Relaxed surfaces of AgCu2AsTe4 (I-42m)

Miller indices refer to the conventional cell with roughly a = 6.2 Å, c = 12.0 Å. A slab's termination, or an adsorbate's site, needn't be the most stable one. Unless it was free, the lattice is the bulk crystal's, which may come from another functional.

A (001) slab (2 Ag, 2 As, 4 Cu and 8 Te atoms), relaxed in RPBE with the first 10 atoms held:
16
Lattice="6.2999 0 0 0 6.2999 0 0 0 24.8432" pbc="T T F"
Te 4.184 4.184 6.041
Te 2.138 2.138 6.074
Cu 6.298 3.156 7.254
Cu 3.156 6.298 7.254
Te 4.77 1.53 8.673
Te 1.53 4.77 8.673
As 0 0 10.339
Ag 3.15 3.15 10.339
Te 1.53 1.53 12.004
Te 4.77 4.77 12.004
Cu 6.296 3.161 13.35
Cu 3.161 6.296 13.35
Te 4.624 1.667 14.761
Te 1.667 4.624 14.761
Ag 1.07 1.07 15.621
As 2.876 2.876 16.347

A (001) slab with C added as an adsorbate (2 Ag, 2 As, 1 C, 4 Cu and 8 Te atoms), relaxed in RPBE with the first 10 atoms held:
17
Lattice="6.2999 0 0 0 6.2999 0 0 0 24.8432" pbc="T T F"
As 2.871 2.871 5.977
Ag 1.065 1.065 6.702
Te 4.62 1.664 7.566
Te 1.664 4.62 7.566
Cu 3.15 0 8.977
Cu 0 3.15 8.977
Te 1.53 1.53 10.339
Te 4.77 4.77 10.339
As 0 0 12.004
Ag 3.15 3.15 12.004
Te 4.814 1.512 13.505
Te 1.943 4.384 14.485
Cu 0.033 2.618 15.243
Cu 3.703 6.296 15.245
C 2.967 3.362 15.995
Te 2.07 1.579 16.611
Te 4.751 4.258 16.607

A (001) slab with C added as an adsorbate (2 Ag, 2 As, 1 C, 4 Cu and 8 Te atoms), relaxed in RPBE with the first 10 atoms held:
17
Lattice="6.2999 0 0 0 6.2999 0 0 0 24.8432" pbc="T T F"
Te 4.184 4.184 6.041
Te 2.138 2.138 6.074
Cu 6.298 3.156 7.254
Cu 3.156 6.298 7.254
Te 4.77 1.53 8.673
Te 1.53 4.77 8.673
As 0 0 10.339
Ag 3.15 3.15 10.339
Te 1.53 1.53 12.004
Te 4.77 4.77 12.004
Cu 3.245 0.047 13.339
Cu 6.257 3.165 13.389
Te 4.847 1.526 14.816
Te 1.454 4.941 14.779
Ag 1.112 1.501 15.827
C 2.131 3.577 16.123
As 3.282 2.49 16.956

A (001) slab (2 Ag, 2 As, 4 Cu and 8 Te atoms), relaxed in RPBE with the first 10 atoms held:
16
Lattice="6.2999 0 0 0 6.2999 0 0 0 24.8432" pbc="T T F"
As 2.871 2.871 5.977
Ag 1.065 1.065 6.702
Te 4.62 1.664 7.566
Te 1.664 4.62 7.566
Cu 3.15 0 8.977
Cu 0 3.15 8.977
Te 1.53 1.53 10.339
Te 4.77 4.77 10.339
As 0 0 12.004
Ag 3.15 3.15 12.004
Te 4.798 1.479 13.669
Te 1.478 4.801 13.671
Cu 6.288 3.137 15.087
Cu 3.153 6.28 15.084
Te 2.133 2.129 16.241
Te 4.177 4.174 16.286

A (112) slab (3 Ag, 3 As, 6 Cu and 12 Te atoms), relaxed in RPBE with the first 8 atoms held:
24
Lattice="7.5166 0 0 0 8.9093 0 0 0 22.5632" pbc="T T F"
As 4.877 0 10.788
Cu 1.118 2.227 10.788
Ag 4.877 4.455 10.788
Cu 1.118 6.682 10.788
Te 2.253 0 11.543
Te 2.177 4.455 11.647
Te 6.218 2.163 11.775
Te 6.218 6.746 11.775
As 0.086 4.455 6.935
Ag 7.51 0 7.604
Cu 3.775 2.307 7.695
Cu 3.775 6.602 7.695
Te 4.784 0 7.94
Te 5.088 4.455 7.921
Te 1.28 2.384 8.161
Te 1.28 6.526 8.161
Cu 5.997 2.224 14.4
As 2.246 4.455 14.352
Cu 5.997 6.685 14.4
Ag 2.147 0 14.457
Te 7.149 4.455 15.149
Te 6.982 0 15.252
Te 3.554 2.341 15.339
Te 3.554 6.568 15.339

A (112) slab with C added as an adsorbate (3 Ag, 3 As, 1 C, 6 Cu and 12 Te atoms), relaxed in RPBE with the first 16 atoms held:
25
Lattice="7.5166 0 0 0 8.9093 0 0 0 22.5632" pbc="T T F"
As 0.086 4.455 5.685
Ag 7.51 0 6.354
Cu 3.775 2.307 6.445
Cu 3.775 6.602 6.445
Te 4.784 0 6.69
Te 5.088 4.455 6.671
Te 1.28 2.384 6.911
Te 1.28 6.526 6.911
As 4.877 0 9.538
Cu 1.118 2.227 9.538
Ag 4.877 4.455 9.538
Cu 1.118 6.682 9.538
Te 2.253 0 10.293
Te 2.177 4.455 10.397
Te 6.218 2.163 10.525
Te 6.218 6.746 10.525
As 2.321 4.09 13.045
Cu 6.297 2.278 13.122
Cu 5.834 6.31 13.072
Ag 2.403 8.438 13.056
Te 7.376 4.428 14.008
C 5.893 0.795 14.241
Te 3.527 6.13 14.224
Te 7.247 8.218 14.335
Te 4.011 1.311 14.709

A (112) slab with C added as an adsorbate (3 Ag, 3 As, 1 C, 6 Cu and 12 Te atoms), relaxed in RPBE with the first 16 atoms held:
25
Lattice="7.5166 0 0 0 8.9093 0 0 0 22.5632" pbc="T T F"
As 0.086 4.455 5.685
Ag 7.51 0 6.354
Cu 3.775 2.307 6.445
Cu 3.775 6.602 6.445
Te 4.784 0 6.69
Te 5.088 4.455 6.671
Te 1.28 2.384 6.911
Te 1.28 6.526 6.911
As 4.877 0 9.538
Cu 1.118 2.227 9.538
Ag 4.877 4.455 9.538
Cu 1.118 6.682 9.538
Te 2.253 0 10.293
Te 2.177 4.455 10.397
Te 6.218 2.163 10.525
Te 6.218 6.746 10.525
As 3.029 4.045 13.011
Ag 1.787 8.199 13.033
Cu 6.131 2.014 13.051
Cu 6.112 6.69 13.127
C 1.378 3.52 13.92
Te 6.955 4.309 13.978
Te 3.653 6.411 14.132
Te 6.857 0 14.462
Te 1.796 1.69 14.851

A (112) slab (3 Ag, 3 As, 6 Cu and 12 Te atoms), relaxed in RPBE with the first 16 atoms held:
24
Lattice="7.5166 0 0 0 8.9093 0 0 0 22.5632" pbc="T T F"
As 0.086 4.455 5.685
Ag 7.51 0 6.354
Cu 3.775 2.307 6.445
Cu 3.775 6.602 6.445
Te 4.784 0 6.69
Te 5.088 4.455 6.671
Te 1.28 2.384 6.911
Te 1.28 6.526 6.911
As 4.877 0 9.538
Cu 1.118 2.227 9.538
Ag 4.877 4.455 9.538
Cu 1.118 6.682 9.538
Te 2.253 0 10.293
Te 2.177 4.455 10.397
Te 6.218 2.163 10.525
Te 6.218 6.746 10.525
Ag 3.041 8.794 12.937
Cu 6.183 2.121 13.088
As 2.158 4.16 13.053
Cu 5.733 6.587 13.096
Te 7.103 4.451 13.767
Te 3.335 6.252 14.14
Te 6.661 8.713 14.303
Te 4.399 1.357 14.85

A (001) slab (2 Ag, 2 As, 4 Cu and 8 Te atoms), relaxed in RPBE with the first 8 atoms held:
16
Lattice="6.2999 0 0 0 6.2999 0 0 0 24.8432" pbc="T T F"
As 2.871 2.871 5.977
Ag 1.065 1.065 6.702
Te 4.62 1.664 7.566
Te 1.664 4.62 7.566
Cu 3.15 0 8.977
Cu 0 3.15 8.977
Te 1.53 1.53 10.339
Te 4.77 4.77 10.339
Ag 3.156 3.156 12.042
As 6.291 6.291 12.005
Te 4.796 1.458 13.688
Te 1.458 4.796 13.688
Cu 6.277 3.132 15.099
Cu 3.132 6.277 15.099
Te 2.121 2.121 16.264
Te 4.16 4.16 16.297

A (001) slab with O added as an adsorbate (2 Ag, 2 As, 4 Cu, 1 O and 8 Te atoms), relaxed in RPBE with the first 8 atoms held:
17
Lattice="6.2999 0 0 0 6.2999 0 0 0 24.8432" pbc="T T F"
Te 4.183 4.183 6.041
Te 2.138 2.138 6.074
Cu 6.298 3.156 7.254
Cu 3.156 6.298 7.254
Te 4.77 1.53 8.673
Te 1.53 4.77 8.673
As 0 0 10.339
Ag 3.15 3.15 10.339
Te 1.544 1.542 12.002
Te 4.765 4.763 12.004
Cu 6.257 3.114 13.386
Cu 3.116 6.254 13.387
Te 4.58 1.65 14.727
Te 1.658 4.571 14.726
Ag 0.582 0.572 15.827
As 3.045 3.036 16.634
O 1.898 1.89 17.118

A (001) slab with O added as an adsorbate (2 Ag, 2 As, 4 Cu, 1 O and 8 Te atoms), relaxed in RPBE with the first 8 atoms held:
17
Lattice="6.2999 0 0 0 6.2999 0 0 0 24.8432" pbc="T T F"
Te 4.183 4.183 6.041
Te 2.138 2.138 6.074
Cu 6.298 3.156 7.254
Cu 3.156 6.298 7.254
Te 4.77 1.53 8.673
Te 1.53 4.77 8.673
As 0 0 10.339
Ag 3.15 3.15 10.339
Te 1.54 1.54 12.017
Te 4.761 4.761 11.989
Cu 3.22 0.024 13.38
Cu 0.024 3.22 13.38
Te 4.625 1.734 14.744
Te 1.734 4.625 14.744
Ag 0.549 0.549 15.879
As 2.548 2.548 16.521
O 3.186 3.186 17.899

A (001) slab (2 Ag, 2 As, 4 Cu and 8 Te atoms), relaxed in RPBE with the first 8 atoms held:
16
Lattice="6.2999 0 0 0 6.2999 0 0 0 24.8432" pbc="T T F"
Te 4.183 4.183 6.041
Te 2.138 2.138 6.074
Cu 6.298 3.156 7.254
Cu 3.156 6.298 7.254
Te 4.77 1.53 8.673
Te 1.53 4.77 8.673
As 0 0 10.339
Ag 3.15 3.15 10.339
Te 1.539 1.54 12.035
Te 4.765 4.766 12.015
Cu 6.292 3.172 13.365
Cu 3.171 6.293 13.366
Te 4.626 1.669 14.791
Te 1.669 4.624 14.791
Ag 1.071 1.069 15.627
As 2.878 2.878 16.38

A (001) slab with O2H added as an adsorbate (2 Ag, 2 As, 4 Cu, 1 H, 2 O and 8 Te atoms), relaxed in RPBE with the first 8 atoms held:
19
Lattice="6.2999 0 0 0 6.2999 0 0 0 24.8432" pbc="T T F"
Te 4.183 4.183 6.041
Te 2.138 2.138 6.074
Cu 6.298 3.156 7.254
Cu 3.156 6.298 7.254
Te 4.77 1.53 8.673
Te 1.53 4.77 8.673
As 0 0 10.339
Ag 3.15 3.15 10.339
Te 1.528 1.513 11.988
Te 4.786 4.781 12.012
Cu 6.243 3.073 13.334
Cu 3.083 6.236 13.356
Te 4.528 1.68 14.753
Te 1.645 4.539 14.774
Ag 0.365 0.396 15.834
As 3.335 3.374 16.475
O 2.03 2.214 17.218
H 3.008 0.802 18.093
O 2.662 1.649 18.441

A (001) slab with O2H added as an adsorbate (2 Ag, 2 As, 4 Cu, 1 H, 2 O and 8 Te atoms), relaxed in RPBE with the first 8 atoms held:
19
Lattice="6.2999 0 0 0 6.2999 0 0 0 24.8432" pbc="T T F"
Te 4.183 4.183 6.041
Te 2.138 2.138 6.074
Cu 6.298 3.156 7.254
Cu 3.156 6.298 7.254
Te 4.77 1.53 8.673
Te 1.53 4.77 8.673
As 0 0 10.339
Ag 3.15 3.15 10.339
Te 1.549 1.51 11.958
Te 4.792 4.758 12.062
Cu 6.232 2.995 13.374
Cu 2.988 6.145 13.368
Te 4.506 1.6 14.8
Te 1.603 4.502 14.877
Ag 0.915 0.924 15.117
As 3.694 3.64 16.326
O 1.9 1.723 17.493
H 2.41 0.962 17.836
O 2.891 2.817 17.783

A (001) slab with O2H added as an adsorbate (2 Ag, 2 As, 4 Cu, 1 H, 2 O and 8 Te atoms), relaxed in RPBE with the first 8 atoms held:
19
Lattice="6.2999 0 0 0 6.2999 0 0 0 24.8432" pbc="T T F"
Te 4.183 4.183 6.041
Te 2.138 2.138 6.074
Cu 6.298 3.156 7.254
Cu 3.156 6.298 7.254
Te 4.77 1.53 8.673
Te 1.53 4.77 8.673
As 0 0 10.339
Ag 3.15 3.15 10.339
Te 4.784 4.777 11.957
Te 1.529 1.526 12.052
Cu 3.276 0.051 13.344
Cu 0.055 3.27 13.353
Te 4.7 1.732 14.752
Te 1.734 4.709 14.761
Ag 0.636 0.644 16.017
As 2.591 2.591 16.184
O 4.279 4.164 17.788
O 3.195 3.155 17.854
H 3.772 4.966 18.03

A (001) slab (2 Ag, 2 As, 4 Cu and 8 Te atoms), relaxed in RPBE with the first 8 atoms held:
16
Lattice="6.2999 0 0 0 6.2999 0 0 0 24.8432" pbc="T T F"
Te 4.183 4.183 6.041
Te 2.138 2.138 6.074
Cu 6.298 3.156 7.254
Cu 3.156 6.298 7.254
Te 4.77 1.53 8.673
Te 1.53 4.77 8.673
As 0 0 10.339
Ag 3.15 3.15 10.339
Te 1.514 1.515 12.036
Te 4.788 4.788 12.03
Cu 3.159 0.007 13.331
Cu 0.006 3.159 13.331
Te 4.543 1.769 14.8
Te 1.769 4.543 14.8
Ag 0 0 15.873
As 3.144 3.144 16.506
